Relaxed point defects in CaSnTeO6 (P312)

Each is one defect in a periodic cell, named by the atoms that it adds and removes. Nearby atoms may have rearranged, and its site needn't be the most stable one. Unless it was free, the lattice is the bulk crystal's, which may come from another functional.

One O vacancy (Ca8O47Sn8Te8, charge +2), loosely relaxed in r2SCAN:
71
Lattice="0 0 -10.0131 -5.2821 -9.1489 0 -10.5642 0 0" pbc="T T T"
O -12.186 -6.179 -8.73
O -6.778 -3.06 -8.675
O -7.228 -9.073 -8.605
O -14.761 -7.538 -8.589
O -9.513 -7.497 -8.584
O -7.012 -6.325 -8.593
O -9.771 -4.387 -8.551
O -12.125 -2.914 -8.583
O -4.368 -1.768 -8.603
O -4.482 -4.561 -8.534
O -9.668 -1.62 -8.525
O -12.6 -9.075 -8.412
Te -13.104 -7.398 -7.689
Sn -7.853 -1.736 -7.659
Te -7.907 -7.649 -7.511
Sn -5.31 -6.126 -7.478
Sn -10.441 -6.022 -7.507
Te -5.209 -3.102 -7.504
Te -10.572 -3.001 -7.468
Sn -2.638 -1.521 -7.504
O -11.624 -7.469 -6.5
O -6.19 -1.747 -6.487
O -8.629 -9.064 -6.424
O -6.295 -7.575 -6.43
O -14.083 -6.414 -6.4
O -8.756 -6.305 -6.404
O -11.245 -4.477 -6.419
O -5.964 -4.498 -6.41
O -8.959 -2.855 -6.377
O -3.66 -2.939 -6.395
O -11.463 -1.697 -6.389
Ca -5.263 -0.014 -4.977
Ca -7.922 -4.575 -4.949
Ca -2.629 -4.555 -4.94
Ca -0.179 -0.021 -4.856
O -12.571 -9.066 -3.655
O -7.293 -9.066 -3.583
O -14.833 -7.528 -3.596
O -9.545 -7.515 -3.586
O -12.338 -6.308 -3.597
O -7.051 -6.314 -3.59
O -9.885 -4.487 -3.587
O -4.595 -4.484 -3.589
O -12.174 -2.928 -3.584
O -6.897 -2.936 -3.598
O -9.704 -1.719 -3.58
O -4.411 -1.726 -3.593
Te -13.23 -7.636 -2.516
Te -7.958 -7.62 -2.493
Sn -10.598 -6.104 -2.504
Sn -5.299 -6.099 -2.503
Te -10.581 -3.055 -2.494
Te -5.311 -3.047 -2.511
Sn -7.944 -1.526 -2.511
Sn -2.672 -1.531 -2.49
O -13.914 -9.066 -1.413
O -8.636 -9.06 -1.399
O -11.631 -7.551 -1.433
O -6.358 -7.512 -1.418
O -14.112 -6.309 -1.419
O -8.857 -6.313 -1.407
O -11.281 -4.491 -1.411
O -5.998 -4.484 -1.421
O -8.987 -2.935 -1.409
O -3.73 -2.92 -1.409
O -11.487 -1.737 -1.405
O -6.198 -1.714 -1.424
Ca -7.921 -4.634 -0.072
Ca -2.654 -4.481 -0.085
Ca -0.046 -0.009 -0.06
Ca -5.231 -0.016 -0.049

One Te vacancy (Ca8O48Sn8Te7, charge -6), loosely relaxed in r2SCAN:
71
Lattice="0 0 -10.0131 -5.2821 -9.1489 0 -10.5642 0 0" pbc="T T T"
Ca -15.792 -9.118 -9.895
Ca -10.613 -9.12 -9.897
Ca -13.21 -4.637 -9.895
Ca -7.919 -4.576 -9.841
O -4.505 -7.436 -8.923
O -12.106 -6.096 -8.923
O -7.148 -0.186 -8.926
O -7.242 -9.057 -8.602
O -9.492 -7.535 -8.605
O -7.043 -6.252 -8.567
O -9.81 -4.496 -8.569
O -4.573 -4.459 -8.597
O -6.908 -2.975 -8.571
O -12.142 -2.923 -8.603
O -9.7 -1.731 -8.604
O -4.38 -1.748 -8.603
Te -7.924 -7.558 -7.51
Sn -5.026 -6.252 -7.508
Sn -10.818 -6.249 -7.51
Te -10.502 -3.08 -7.512
Te -5.34 -3.085 -7.509
Sn -2.641 -1.527 -7.509
Sn -7.922 -1.223 -7.512
O -8.802 -6.252 -6.451
O -6.038 -4.494 -6.451
O -8.933 -2.974 -6.452
O -8.61 -9.058 -6.421
O -6.356 -7.54 -6.418
O -11.269 -4.453 -6.422
O -3.699 -2.929 -6.419
O -11.462 -1.742 -6.419
O -6.142 -1.731 -6.422
O -11.344 -7.429 -6.096
O -3.758 -6.108 -6.079
O -8.689 -0.184 -6.096
Ca -7.925 -4.573 -5.18
Ca -15.787 -9.112 -5.126
Ca -10.626 -9.114 -5.128
Ca -13.199 -4.647 -5.129
O -7.22 -9.061 -3.585
O -9.506 -7.515 -3.575
O -7.033 -6.283 -3.587
O -9.848 -4.492 -3.585
O -4.581 -4.476 -3.577
O -6.886 -2.951 -3.585
O -12.159 -2.942 -3.584
O -9.676 -1.735 -3.576
O -4.389 -1.721 -3.585
O -12.463 -9.063 -3.542
O -14.82 -7.552 -3.542
O -12.33 -6.264 -3.542
Te -13.204 -7.625 -2.5
Te -7.922 -7.62 -2.506
Sn -10.57 -6.104 -2.501
Sn -5.273 -6.103 -2.507
Te -10.56 -3.053 -2.504
Te -5.282 -3.052 -2.506
Sn -7.923 -1.52 -2.503
Sn -2.64 -1.526 -2.507
O -13.947 -9.065 -1.46
O -11.587 -7.55 -1.459
O -14.079 -6.263 -1.461
O -8.623 -9.061 -1.427
O -6.338 -7.514 -1.434
O -8.81 -6.284 -1.423
O -11.262 -4.476 -1.431
O -5.996 -4.49 -1.424
O -8.958 -2.952 -1.422
O -3.685 -2.938 -1.425
O -11.456 -1.723 -1.428
O -6.167 -1.735 -1.433

One Te vacancy (Ca8O48Sn8Te7, charge -5, atomic moments summing to 0.8 μB), loosely relaxed in r2SCAN:
71
Lattice="0 0 -10.0131 -5.2821 -9.1489 0 -10.5642 0 0" pbc="T T T"
Ca -15.801 -9.141 -9.921
Ca -10.605 -9.121 -9.915
Ca -13.214 -4.618 -9.918
Ca -7.921 -4.578 -9.865
O -4.477 -7.444 -8.9
O -12.142 -6.107 -8.886
O -7.166 -0.171 -8.921
O -7.236 -9.057 -8.602
O -9.495 -7.527 -8.606
O -7.02 -6.264 -8.572
O -9.821 -4.503 -8.566
O -4.571 -4.467 -8.596
O -6.907 -2.973 -8.567
O -12.144 -2.924 -8.601
O -9.698 -1.733 -8.604
O -4.383 -1.748 -8.6
Te -7.923 -7.567 -7.513
Sn -10.793 -6.23 -7.509
Sn -5.052 -6.233 -7.503
Te -10.512 -3.076 -7.51
Te -5.332 -3.083 -7.508
Sn -2.64 -1.527 -7.509
Sn -7.918 -1.257 -7.522
O -8.805 -6.255 -6.457
O -8.931 -2.95 -6.454
O -8.609 -9.056 -6.423
O -6.347 -7.537 -6.421
O -11.265 -4.454 -6.414
O -6.02 -4.506 -6.448
O -3.698 -2.933 -6.419
O -11.46 -1.738 -6.419
O -6.15 -1.733 -6.42
O -11.364 -7.433 -6.114
O -3.738 -6.131 -6.094
O -8.688 -0.152 -6.131
Ca -7.926 -4.571 -5.157
Ca -15.808 -9.114 -5.101
Ca -10.615 -9.125 -5.108
Ca -13.189 -4.629 -5.104
O -7.221 -9.059 -3.586
O -9.507 -7.515 -3.578
O -7.034 -6.285 -3.588
O -9.85 -4.491 -3.586
O -4.581 -4.477 -3.579
O -6.886 -2.95 -3.589
O -12.157 -2.94 -3.584
O -9.674 -1.732 -3.58
O -4.388 -1.724 -3.586
O -12.467 -9.063 -3.549
O -14.818 -7.547 -3.546
O -12.33 -6.267 -3.546
Te -13.205 -7.627 -2.499
Te -7.922 -7.62 -2.505
Sn -10.568 -6.104 -2.502
Sn -5.277 -6.102 -2.507
Te -10.558 -3.052 -2.505
Te -5.286 -3.052 -2.507
Sn -7.921 -1.52 -2.502
Sn -2.64 -1.523 -2.507
O -13.947 -9.064 -1.457
O -11.591 -7.544 -1.453
O -14.083 -6.267 -1.456
O -8.622 -9.06 -1.424
O -6.336 -7.516 -1.429
O -8.81 -6.286 -1.421
O -11.261 -4.477 -1.429
O -5.994 -4.49 -1.422
O -8.959 -2.95 -1.42
O -3.687 -2.937 -1.427
O -11.457 -1.725 -1.427
O -6.167 -1.734 -1.43

One Sn vacancy (Ca8O48Sn7Te8, charge -4), loosely relaxed in r2SCAN:
71
Lattice="0 0 -10.0131 -5.2821 -9.1489 0 -10.5642 0 0" pbc="T T T"
Ca -10.562 -9.148 -9.879
Ca -5.275 -9.054 -9.886
Ca -7.848 -4.626 -9.886
Ca -2.718 -4.614 -9.886
O -14.723 -7.621 -8.689
O -7.152 -6.309 -8.697
O -4.515 -4.365 -8.687
O -7.217 -9.089 -8.614
O -12.458 -9.046 -8.567
O -9.521 -7.556 -8.57
O -12.284 -6.283 -8.614
O -9.869 -4.486 -8.598
O -12.155 -2.929 -8.595
O -6.9 -2.926 -8.616
O -9.664 -1.725 -8.597
O -4.424 -1.692 -8.564
Te -13.323 -7.556 -7.51
Te -7.8 -7.549 -7.513
Sn -10.56 -6.154 -7.51
Te -5.281 -3.188 -7.509
Te -10.561 -3.048 -7.51
Sn -7.872 -1.499 -7.511
Sn -2.687 -1.493 -7.509
O -8.663 -9.039 -6.454
O -11.598 -7.56 -6.455
O -6.14 -1.697 -6.451
O -13.904 -9.092 -6.405
O -8.836 -6.276 -6.408
O -11.26 -4.487 -6.426
O -8.968 -2.934 -6.424
O -3.659 -2.921 -6.404
O -11.459 -1.727 -6.424
O -6.399 -7.617 -6.332
O -13.964 -6.312 -6.327
O -6.033 -4.371 -6.329
Ca -5.285 -9.053 -5.136
Ca -7.835 -4.613 -5.135
Ca -2.718 -4.624 -5.135
Ca -5.279 0 -5.142
O -12.489 -9.061 -3.586
O -7.218 -9.063 -3.582
O -14.798 -7.523 -3.57
O -9.523 -7.522 -3.586
O -12.308 -6.294 -3.581
O -7.037 -6.29 -3.571
O -9.848 -4.483 -3.586
O -4.568 -4.48 -3.569
O -12.16 -2.95 -3.586
O -6.877 -2.937 -3.579
O -9.676 -1.713 -3.586
O -4.391 -1.711 -3.585
Te -13.196 -7.626 -2.504
Te -7.928 -7.627 -2.504
Sn -10.562 -6.093 -2.505
Sn -5.279 -6.097 -2.502
Te -10.561 -3.047 -2.505
Te -5.279 -3.04 -2.502
Sn -7.926 -1.525 -2.504
Sn -2.633 -1.528 -2.504
O -13.906 -9.062 -1.426
O -8.635 -9.062 -1.423
O -11.6 -7.521 -1.422
O -6.325 -7.525 -1.438
O -14.086 -6.29 -1.436
O -8.816 -6.295 -1.427
O -11.274 -4.482 -1.423
O -5.993 -4.48 -1.435
O -8.963 -2.949 -1.422
O -3.681 -2.937 -1.425
O -11.447 -1.714 -1.422
O -6.169 -1.711 -1.422

One Sn vacancy (Ca8O48Sn7Te8, charge -3, atomic moments summing to 0.8 μB), loosely relaxed in r2SCAN:
71
Lattice="0 0 -10.0131 -5.2821 -9.1489 0 -10.5642 0 0" pbc="T T T"
Ca -10.562 -9.146 -9.918
Ca -5.281 -9.07 -9.913
Ca -7.854 -4.61 -9.912
Ca -2.699 -4.615 -9.916
O -14.726 -7.606 -8.68
O -7.143 -6.316 -8.687
O -4.527 -4.37 -8.676
O -7.222 -9.087 -8.613
O -12.466 -9.044 -8.574
O -9.52 -7.547 -8.576
O -12.288 -6.286 -8.613
O -9.865 -4.486 -8.595
O -12.156 -2.932 -8.596
O -6.894 -2.928 -8.604
O -9.664 -1.724 -8.595
O -4.422 -1.705 -8.566
Te -13.3 -7.57 -7.515
Te -7.827 -7.565 -7.52
Sn -10.565 -6.14 -7.511
Te -5.282 -3.161 -7.495
Te -10.561 -3.047 -7.51
Sn -7.883 -1.501 -7.51
Sn -2.674 -1.505 -7.509
O -8.656 -9.039 -6.453
O -11.606 -7.552 -6.451
O -13.904 -9.084 -6.41
O -8.836 -6.284 -6.417
O -11.261 -4.486 -6.427
O -8.967 -2.934 -6.425
O -3.662 -2.921 -6.403
O -11.458 -1.724 -6.424
O -6.145 -1.704 -6.441
O -6.406 -7.61 -6.341
O -13.971 -6.317 -6.34
O -6.021 -4.388 -6.336
Ca -10.563 -9.147 -5.103
Ca -5.275 -9.07 -5.107
Ca -7.855 -4.615 -5.109
Ca -2.706 -4.61 -5.107
O -12.49 -9.061 -3.586
O -7.219 -9.061 -3.585
O -14.797 -7.521 -3.574
O -9.522 -7.518 -3.588
O -12.306 -6.295 -3.585
O -7.034 -6.291 -3.576
O -9.848 -4.482 -3.591
O -4.567 -4.479 -3.572
O -12.159 -2.948 -3.587
O -6.875 -2.938 -3.584
O -9.675 -1.714 -3.586
O -4.39 -1.711 -3.586
Te -13.195 -7.624 -2.504
Te -7.925 -7.624 -2.505
Sn -10.561 -6.088 -2.505
Sn -5.28 -6.097 -2.503
Te -10.561 -3.052 -2.504
Te -5.28 -3.04 -2.502
Sn -7.923 -1.527 -2.504
Sn -2.634 -1.527 -2.504
O -13.903 -9.06 -1.425
O -8.632 -9.06 -1.422
O -11.599 -7.518 -1.422
O -6.324 -7.523 -1.434
O -14.087 -6.291 -1.434
O -8.815 -6.295 -1.424
O -11.274 -4.482 -1.418
O -5.989 -4.479 -1.431
O -8.963 -2.947 -1.42
O -3.683 -2.936 -1.421
O -11.446 -1.715 -1.422
O -6.168 -1.712 -1.418

One interstitial O atom (Ca8O49Sn8Te8, charge -2), loosely relaxed in r2SCAN:
73
Lattice="0 0 -10.0131 -5.2821 -9.1489 0 -10.5642 0 0" pbc="T T T"
Ca -15.807 -9.131 -10.002
Ca -2.703 -4.63 -10.011
Ca -7.785 -4.521 -9.999
O -9.711 -4.405 -8.668
O -12.608 -8.962 -8.595
O -12.114 -2.964 -8.597
O -6.848 -2.848 -8.58
O -9.656 -1.686 -8.561
O -4.347 -1.731 -8.562
O -7.08 -9.097 -8.461
O -9.421 -7.811 -8.524
O -4.344 -7.501 -8.481
O -7.046 -6.329 -8.529
O -4.657 -4.479 -8.55
O -12.689 -6.021 -8.3
Sn -10.606 -6.169 -8.01
Te -10.498 -3.09 -7.519
Te -5.279 -3.011 -7.459
Sn -2.595 -1.57 -7.478
Sn -7.908 -1.466 -7.481
Te -7.918 -7.677 -7.419
Te -13.296 -7.566 -7.411
Sn -5.345 -6.059 -7.4
O -11.593 -7.487 -6.546
O -8.932 -6.333 -6.526
O -11.132 -4.584 -6.538
O -13.95 -9.059 -6.379
O -6.068 -4.415 -6.381
O -3.663 -2.995 -6.4
O -8.911 -2.928 -6.417
O -11.424 -1.817 -6.382
O -6.133 -1.631 -6.411
O -8.544 -9.142 -6.303
O -6.371 -7.472 -6.291
O -3.676 -6.357 -6.218
Ca -10.546 -8.968 -4.969
Ca -8.14 -4.698 -4.991
Ca -13.019 -4.644 -5.028
Ca -10.59 -0.057 -4.999
O -7.418 -0.053 -3.848
O -14.823 -7.53 -3.672
O -9.688 -1.845 -3.665
O -7.222 -9.02 -3.594
O -6.958 -6.268 -3.608
O -4.469 -4.473 -3.591
O -6.862 -3.056 -3.613
O -12.198 -2.901 -3.61
O -4.416 -1.666 -3.586
O -9.486 -7.385 -3.481
O -12.264 -6.317 -3.502
O -9.964 -4.61 -3.438
Te -13.205 -7.751 -2.656
Sn -7.939 -1.617 -2.589
Te -7.876 -7.558 -2.493
Sn -5.204 -6.103 -2.539
Te -10.611 -3.082 -2.505
Te -5.254 -3.054 -2.535
Sn -2.647 -1.472 -2.5
Sn -10.609 -6.18 -2.008
O -11.547 -8.058 -1.839
O -8.694 -0.003 -1.555
O -14.029 -6.437 -1.452
O -11.433 -1.654 -1.467
O -8.583 -9.001 -1.396
O -6.241 -7.522 -1.449
O -8.608 -6.198 -1.377
O -5.872 -4.511 -1.416
O -11.427 -4.361 -1.376
O -8.992 -2.966 -1.43
O -3.683 -2.895 -1.42
O -6.219 -1.791 -1.447
Ca -10.639 -9.049 -0.003
O -10.961 -6.559 -0.006

One interstitial O atom (Ca8O49Sn8Te8, charge -1, atomic moments summing to 0.8 μB), loosely relaxed in r2SCAN:
73
Lattice="0 0 -10.0131 -5.2821 -9.1489 0 -10.5642 0 0" pbc="T T T"
Ca -10.573 -9.122 -10.007
Ca -5.286 -9.147 -10.006
O -10.581 -6.565 -9.99
Ca -7.813 -4.536 -9.996
O -12.566 -9.016 -8.622
O -12.501 -6.191 -8.579
O -4.648 -4.48 -8.57
O -9.71 -4.427 -8.611
O -12.127 -2.97 -8.584
O -6.856 -2.876 -8.581
O -9.673 -1.699 -8.557
O -4.347 -1.74 -8.555
O -14.875 -7.506 -8.545
O -7.049 -6.355 -8.522
O -7.079 -9.113 -8.437
O -9.425 -7.839 -8.426
Sn -10.532 -6.168 -7.829
Te -13.252 -7.584 -7.505
Te -10.517 -3.09 -7.505
Te -5.287 -3.028 -7.463
Sn -2.605 -1.579 -7.451
Sn -7.918 -1.487 -7.49
Te -7.877 -7.696 -7.376
Sn -5.315 -6.074 -7.442
O -11.599 -7.48 -6.544
O -8.872 -6.338 -6.454
O -11.181 -4.591 -6.523
O -13.918 -9.033 -6.412
O -14.127 -6.283 -6.375
O -6.049 -4.447 -6.395
O -3.68 -2.999 -6.394
O -8.933 -2.923 -6.401
O -11.436 -1.834 -6.36
O -6.148 -1.657 -6.412
O -8.502 -9.148 -6.254
O -6.304 -7.481 -6.293
Ca -10.57 -9.019 -5.002
Ca -13.066 -4.632 -5.016
Ca -8.075 -4.634 -4.988
Ca -10.569 -0.065 -5.001
O -12.638 -9.148 -3.75
O -14.838 -7.484 -3.705
O -7.219 -9.034 -3.589
O -12.269 -6.337 -3.551
O -7.017 -6.281 -3.621
O -4.53 -4.45 -3.609
O -6.896 -2.997 -3.611
O -12.204 -2.926 -3.597
O -9.706 -1.83 -3.638
O -4.426 -1.659 -3.593
O -9.539 -7.479 -3.462
O -9.956 -4.59 -3.476
Te -13.261 -7.695 -2.627
Sn -5.262 -6.077 -2.558
Sn -7.97 -1.578 -2.55
Te -7.891 -7.587 -2.495
Te -10.62 -3.09 -2.494
Te -5.289 -3.03 -2.543
Sn -2.658 -1.488 -2.513
Sn -10.608 -6.168 -2.173
O -14.051 -9.111 -1.559
O -11.705 -7.836 -1.583
O -6.268 -7.507 -1.454
O -14.089 -6.355 -1.48
O -8.579 -9.021 -1.382
O -8.652 -6.204 -1.414
O -5.932 -4.48 -1.435
O -11.424 -4.431 -1.385
O -9.01 -2.97 -1.417
O -3.719 -2.881 -1.425
O -11.468 -1.703 -1.441
O -6.227 -1.742 -1.449
Ca -2.763 -4.534 -0.003

One interstitial Te atom (Ca8O48Sn8Te9, charge +6), loosely relaxed in r2SCAN:
73
Lattice="0 0 -10.0131 -5.2821 -9.1489 0 -10.5642 0 0" pbc="T T T"
Te -10.57 -6.126 -10.004
Ca -7.658 -4.438 -10.009
Ca -2.915 -4.436 -10.007
Ca -5.286 -0.341 -10.007
Ca -10.569 -0.026 -10.008
O -9.753 -7.396 -8.76
O -12.077 -6.193 -8.759
O -9.876 -4.788 -8.764
O -12.489 -9.08 -8.606
O -7.274 -9.059 -8.643
O -14.757 -7.507 -8.645
O -7.047 -6.307 -8.606
O -4.66 -4.497 -8.597
O -12.165 -2.974 -8.606
O -6.83 -2.903 -8.597
O -9.668 -1.803 -8.642
O -4.364 -1.822 -8.597
Te -13.246 -7.738 -7.511
Te -7.829 -7.633 -7.511
Sn -5.247 -6.104 -7.522
Te -5.286 -3.073 -7.454
Te -10.63 -2.988 -7.505
Sn -7.926 -1.591 -7.518
Sn -2.681 -1.523 -7.518
Sn -10.569 -6.122 -7.117
O -8.73 -8.993 -6.538
O -13.975 -6.28 -6.537
O -9.001 -3.092 -6.535
O -13.944 -9.133 -6.439
O -11.659 -7.6 -6.407
O -6.272 -7.541 -6.441
O -8.742 -6.329 -6.406
O -5.935 -4.534 -6.389
O -11.303 -4.437 -6.408
O -3.695 -2.906 -6.389
O -6.223 -1.781 -6.387
O -11.487 -1.688 -6.436
Ca -7.796 -4.524 -5.002
Ca -2.779 -4.525 -5.002
Ca -5.288 -0.171 -5
Ca -10.568 -0.019 -5.003
O -7.191 -9.135 -3.568
O -9.479 -7.6 -3.589
O -14.866 -7.536 -3.568
O -12.392 -6.325 -3.591
O -4.641 -4.532 -3.617
O -9.833 -4.44 -3.591
O -6.877 -2.902 -3.621
O -4.345 -1.78 -3.619
O -9.65 -1.691 -3.568
O -12.412 -8.989 -3.469
O -7.164 -6.28 -3.464
O -12.136 -3.096 -3.466
Sn -10.568 -6.121 -2.873
Te -5.29 -3.069 -2.553
Te -7.887 -7.745 -2.494
Te -13.313 -7.629 -2.495
Sn -5.326 -6.101 -2.482
Te -10.507 -2.991 -2.496
Sn -2.644 -1.592 -2.487
Sn -7.891 -1.521 -2.488
O -13.865 -9.057 -1.365
O -8.645 -9.084 -1.397
O -6.378 -7.508 -1.36
O -14.093 -6.305 -1.396
O -5.918 -4.492 -1.411
O -8.968 -2.974 -1.399
O -3.744 -2.904 -1.41
O -11.466 -1.803 -1.361
O -6.207 -1.815 -1.411
O -11.385 -7.397 -1.233
O -9.064 -6.194 -1.234
O -11.263 -4.785 -1.232

One interstitial Te atom (Ca8O48Sn8Te9, charge +4), loosely relaxed in r2SCAN:
73
Lattice="0 0 -10.0131 -5.2821 -9.1489 0 -10.5642 0 0" pbc="T T T"
Ca -7.979 -4.541 -10.011
Ca -2.9 -1.402 -9.987
Te -11.043 -8.436 -9.766
O -12.06 -6.696 -8.831
O -12.545 -9.12 -8.624
O -14.738 -7.457 -8.615
O -9.594 -7.493 -8.581
O -7.049 -6.348 -8.62
O -10.015 -4.451 -8.617
O -4.536 -4.408 -8.553
O -6.883 -2.95 -8.569
O -7.276 -9.118 -8.452
O -1.756 -2.812 -8.496
O -9.747 -1.681 -8.543
O -4.407 -1.608 -8.355
Sn -5.291 -6.046 -7.547
Te -10.669 -3.016 -7.496
Sn -7.992 -1.645 -7.457
Te -13.242 -7.642 -7.447
Te -7.875 -7.605 -7.433
Sn -10.551 -6.019 -7.411
Te -5.326 -3.034 -7.429
Sn -2.711 -1.498 -7.071
O -14.043 -6.23 -6.494
O -11.44 -4.473 -6.462
O -13.889 -9.09 -6.437
O -11.632 -7.486 -6.438
O -6.269 -7.488 -6.423
O -8.793 -6.244 -6.446
O -6.016 -4.506 -6.416
O -9.076 -3.011 -6.414
O -6.273 -1.733 -6.363
O -8.679 -8.921 -6.279
O -11.45 -1.72 -6.284
O -3.794 -2.956 -6.231
Ca -15.8 -9.098 -4.961
Ca -7.91 -4.502 -4.953
Ca -10.706 -9.101 -4.943
Ca -2.726 -4.616 -4.918
O -7.254 -8.949 -3.721
O -12.138 -2.928 -3.684
O -4.51 -1.702 -3.663
O -9.574 -7.452 -3.603
O -4.295 -7.42 -3.608
O -7.095 -6.214 -3.56
O -9.854 -4.376 -3.571
O -12.58 -9.016 -3.547
O -12.311 -6.305 -3.536
O -4.646 -4.433 -3.541
O -6.948 -2.901 -3.507
O -9.715 -1.612 -3.492
Sn -2.687 -1.476 -2.864
Sn -10.538 -5.992 -2.552
Te -13.309 -7.584 -2.536
Te -7.966 -7.577 -2.536
Sn -5.365 -6.027 -2.466
Te -10.611 -2.972 -2.478
Te -5.34 -2.994 -2.462
Sn -7.955 -1.496 -2.411
O -8.676 -9.072 -1.555
O -3.652 -2.872 -1.503
O -1.07 -1.653 -1.459
O -6.375 -7.517 -1.437
O -14.15 -6.289 -1.405
O -8.882 -6.317 -1.376
O -11.335 -4.437 -1.44
O -6.178 -1.632 -1.363
O -13.86 -8.977 -1.333
O -11.64 -7.404 -1.331
O -5.992 -4.421 -1.334
O -9.078 -2.846 -1.317
Ca -15.764 -9.053 -0.012
Ca -13.213 -4.701 -0.036

One interstitial Te atom (Ca8O48Sn8Te9, charge +5, atomic moments summing to 0.9 μB), loosely relaxed in r2SCAN:
73
Lattice="0 0 -10.0131 -5.2821 -9.1489 0 -10.5642 0 0" pbc="T T T"
Te -10.57 -6.123 -10.007
Ca -7.646 -4.436 -10.008
Ca -2.927 -4.433 -10.007
Ca -5.285 -0.349 -10.006
Ca -10.568 -0.025 -10.008
O -12.474 -9.07 -8.593
O -7.278 -9.058 -8.642
O -14.758 -7.504 -8.642
O -9.683 -7.415 -8.629
O -7.063 -6.299 -8.593
O -12.135 -6.243 -8.628
O -9.893 -4.709 -8.631
O -4.666 -4.504 -8.595
O -12.165 -2.997 -8.593
O -6.834 -2.896 -8.595
O -9.67 -1.804 -8.641
O -4.357 -1.823 -8.596
Te -13.236 -7.707 -7.505
Te -7.861 -7.639 -7.504
Sn -5.262 -6.12 -7.515
Te -5.286 -3.074 -7.457
Te -10.607 -3.02 -7.503
Sn -7.936 -1.572 -7.514
Sn -2.66 -1.527 -7.514
Sn -10.568 -6.122 -7.055
O -8.708 -9.023 -6.505
O -14.011 -6.284 -6.504
O -8.986 -3.061 -6.503
O -13.943 -9.115 -6.443
O -11.668 -7.604 -6.355
O -6.289 -7.55 -6.442
O -8.735 -6.333 -6.355
O -5.939 -4.531 -6.392
O -11.303 -4.43 -6.354
O -3.697 -2.91 -6.393
O -6.221 -1.779 -6.393
O -11.472 -1.703 -6.442
Ca -7.794 -4.521 -5.001
Ca -2.78 -4.521 -5.001
Ca -5.289 -0.175 -5.001
Ca -10.568 -0.023 -5.001
O -7.192 -9.114 -3.561
O -9.469 -7.604 -3.648
O -14.849 -7.546 -3.561
O -12.402 -6.33 -3.648
O -4.635 -4.528 -3.611
O -9.833 -4.429 -3.647
O -6.875 -2.908 -3.612
O -4.35 -1.778 -3.613
O -9.666 -1.703 -3.561
O -12.433 -9.021 -3.5
O -7.127 -6.281 -3.496
O -12.15 -3.062 -3.497
Sn -10.568 -6.122 -2.947
Te -7.901 -7.707 -2.499
Te -13.276 -7.637 -2.499
Sn -5.311 -6.116 -2.487
Te -5.287 -3.07 -2.547
Te -10.529 -3.02 -2.497
Sn -2.637 -1.571 -2.49
Sn -7.913 -1.527 -2.49
O -13.862 -9.058 -1.364
O -8.663 -9.069 -1.411
O -6.38 -7.502 -1.361
O -11.457 -7.417 -1.374
O -14.073 -6.298 -1.409
O -9.009 -6.244 -1.371
O -11.247 -4.708 -1.371
O -5.907 -4.499 -1.408
O -8.969 -2.998 -1.41
O -3.739 -2.894 -1.409
O -11.468 -1.806 -1.361
O -6.215 -1.817 -1.41

One interstitial Te atom (Ca8O48Sn8Te9, charge +3, atomic moments summing to 0.8 μB), loosely relaxed in r2SCAN:
73
Lattice="0 0 -10.0131 -5.2821 -9.1489 0 -10.5642 0 0" pbc="T T T"
Ca -15.745 -9.016 -9.976
Ca -7.917 -4.505 -9.987
Ca -2.767 -1.456 -9.973
Te -10.952 -8.799 -9.901
O -10.059 -7.519 -8.901
O -12.508 -8.945 -8.703
O -14.818 -7.425 -8.561
O -7.003 -6.258 -8.629
O -9.939 -4.424 -8.625
O -6.828 -2.838 -8.604
O -9.701 -1.667 -8.573
O -12.429 -6.201 -8.541
O -4.552 -4.379 -8.519
O -1.69 -2.852 -8.465
O -4.329 -1.618 -8.369
O -1.858 -0.062 -8.435
Sn -10.637 -6.008 -7.52
Sn -5.339 -5.992 -7.493
Te -10.583 -3.008 -7.481
Sn -7.944 -1.538 -7.503
Te -7.879 -7.613 -7.439
Te -13.287 -7.497 -7.432
Te -5.302 -2.986 -7.414
Sn -2.638 -1.518 -7.051
O -13.879 -9.036 -6.49
O -8.936 -6.245 -6.465
O -11.67 -7.444 -6.429
O -6.329 -7.424 -6.37
O -11.315 -4.431 -6.408
O -6.071 -4.415 -6.403
O -8.97 -2.944 -6.437
O -6.219 -1.63 -6.399
O -3.635 -6.267 -6.329
O -11.368 -1.717 -6.269
O -8.621 -9.009 -6.189
O -3.76 -2.972 -6.228
Ca -15.792 -9.068 -5
Ca -10.667 -9.033 -4.977
Ca -7.998 -4.567 -5.001
Ca -13.208 -4.656 -4.938
O -7.234 -8.955 -3.689
O -12.169 -2.949 -3.685
O -4.522 -1.702 -3.691
O -14.833 -7.472 -3.586
O -7.079 -6.235 -3.565
O -4.592 -4.473 -3.569
O -9.905 -4.442 -3.553
O -6.945 -2.976 -3.585
O -9.734 -1.673 -3.562
O -12.556 -9.048 -3.546
O -9.574 -7.462 -3.531
O -12.29 -6.347 -3.438
Sn -2.704 -1.479 -2.872
Te -13.299 -7.65 -2.49
Te -7.942 -7.58 -2.51
Sn -5.335 -6.062 -2.489
Te -10.633 -3.006 -2.497
Te -5.338 -3.034 -2.529
Sn -7.976 -1.565 -2.504
Sn -10.539 -6.025 -2.43
O -8.654 -9.081 -1.519
O -3.676 -2.85 -1.52
O -1.049 -1.66 -1.491
O -13.89 -9.074 -1.365
O -6.349 -7.526 -1.43
O -14.153 -6.356 -1.374
O -8.823 -6.293 -1.355
O -5.957 -4.453 -1.374
O -11.367 -4.438 -1.409
O -9.077 -2.894 -1.373
O -6.235 -1.729 -1.439
O -11.643 -7.506 -1.21
Ca -2.741 -4.689 -0.012
